Relaxed surfaces of YN2LiMg (P3m1)

Miller indices refer to the conventional cell with roughly a = 3.5 Å, c = 5.6 Å. A slab's termination, or an adsorbate's site, needn't be the most stable one. Unless it was free, the lattice is the bulk crystal's, which may come from another functional.

A (0001) slab (3 Li, 3 Mg, 6 N and 3 Y atoms), relaxed in r2SCAN with the first 7 atoms held:
15
Lattice="3.4792 0 0 -1.7396 3.0131 0 0 0 31.0577" pbc="T T F"
Mg 1.74 1.004 11.946
Li 0 2.009 13.381
N 1.74 1.004 14.075
Y 0 0 15.344
N 0 2.009 16.886
Mg 1.74 1.004 17.677
Li 0 2.009 19.112
Li 0 2.009 7.534
N 1.74 1.004 8.418
Y 0 0 9.588
N 0 2.009 11.229
N 1.74 1.004 19.851
Y 0 0 21.084
N 0 2.009 22.665
Mg 1.74 1.004 23.441

A (11-20) slab (6 Li, 6 Mg, 12 N and 6 Y atoms), relaxed in r2SCAN:
30
Lattice="5.731 0 0 0 6.0262 0 0 0 23.998" pbc="T T F"
Li 3.158 4.876 7.308
N 4.377 1.636 7.724
Mg 2.482 2.28 7.82
Y 0.096 5.948 7.815
N 1.489 4.066 7.852
Y 5.529 2.938 9.154
N 1.481 0.957 9.308
N 4.408 4.984 9.345
Li 3.702 0.826 9.383
Mg 2.278 4.907 9.557
Mg 2.245 1.982 11.064
N 4.381 1.953 11.128
Li 3.728 3.937 11.206
N 1.488 3.977 11.238
Y 5.672 5.967 11.203
Li 3.728 0.924 12.792
N 1.488 0.964 12.76
Y 5.672 2.954 12.795
Mg 2.245 4.995 12.934
N 4.381 4.966 12.87
Mg 2.278 1.894 14.441
Li 3.702 3.839 14.615
N 4.408 1.97 14.653
N 1.481 3.97 14.69
Y 5.529 5.951 14.844
N 1.489 1.053 16.146
Y 0.096 2.935 16.183
Mg 2.482 5.293 16.178
N 4.377 4.65 16.274
Li 3.158 1.863 16.69

A (01-11) slab (6 Li, 6 Mg, 12 N and 6 Y atoms), relaxed in r2SCAN with the first 12 atoms held:
30
Lattice="3.4792 0 0 -1.7396 6.4748 0 0 0 30.1917" pbc="T T F"
Mg 1.74 4.329 11.874
Li 0 0.059 12.984
N 1.74 1.14 13.55
Y 0 2.731 13.849
N 1.74 4.563 14.02
Mg 0 5.731 14.541
Li 1.74 1.461 15.651
N 0 2.542 16.217
Y 1.74 4.133 16.515
N 0 5.965 16.687
Mg 0 0.658 17.208
Li 0 2.863 18.318
Li 1.74 3.755 7.569
N 0 4.826 8.283
Y 1.74 6.407 8.534
N 1.74 1.731 8.827
Mg 0 2.939 9.208
Li 0 5.142 10.323
N 1.74 6.203 10.889
Y 1.74 1.339 11.146
N 0 3.167 11.436
N 1.74 3.947 18.918
Y 0 5.521 19.148
N 0 0.876 19.44
Mg 1.74 2.074 19.874
Li 1.74 4.299 20.961
N 0 5.373 21.555
Y 0 0.477 21.803
N 1.74 2.323 21.99
Mg 0 3.451 22.441

A (01-12) slab (6 Li, 6 Mg, 12 N and 6 Y atoms), relaxed in r2SCAN with the first 10 atoms held:
30
Lattice="3.4792 0 0 0 8.3162 0 0 0 26.3349" pbc="T T F"
N 1.74 6.1 11.803
Mg 0 7.373 11.922
Y 0 4.31 12.228
Li 0 1.502 12.266
N 1.74 2.707 12.456
N 0 8.284 13.879
Mg 1.74 1.24 13.998
Li 1.74 3.685 14.343
Y 1.74 6.493 14.305
N 0 4.891 14.532
N 1.74 1.715 7.835
Mg 0 2.856 7.83
Li 0 5.65 8.059
Y 0 8.276 8.095
N 1.74 6.703 8.344
N 0 3.931 9.679
Mg 1.74 5.187 9.794
Y 1.74 2.108 10.162
Li 1.74 7.625 10.184
N 0 0.511 10.383
N 1.74 2.155 15.98
Mg 0 3.391 16.035
Y 0 0.32 16.449
Li 0 5.859 16.376
N 1.74 7.031 16.651
N 0 4.344 17.947
Mg 1.74 5.453 17.972
Y 1.74 2.542 18.373
N 0 1.074 18.578
Li 1.74 8.224 18.795
